Relaxed crystal structures

Er2NiS (Cmcm), relaxed in r2SCAN:
{"group": "Cmcm", "cell": {"a": 3.751, "b": 21.691, "c": 3.908}, "sites": [["Er", "4c", 0, 0.0655, 0.25], ["Er", "4c", 0, 0.3179, 0.25], ["Ni", "4c", 0, 0.4635, 0.25], ["S", "4c", 0, 0.1927, 0.25]]}

Er2NiS (R-3m), relaxed in r2SCAN:
{"group": "R-3m", "cell": {"a": 3.749, "c": 20.375}, "sites": [["Er", "6c", 0, 0, 0.2542], ["Ni", "3a", 0, 0, 0], ["S", "3b", 0, 0, 0.5]]}

Pd2SeS (P42), relaxed in r2SCAN:
{"group": "P4_2", "cell": {"a": 6.638, "c": 6.806}, "sites": [["Pd", "2a", 0, 0, 0.25], ["Pd", "2c", 0, 0.5, 0.0125], ["Pd", "4d", 0.468, 0.259, -0.0005], ["S", "4d", 0.1949, 0.3067, 0.2308], ["Se", "4d", 0.191, 0.3098, 0.7729]]}
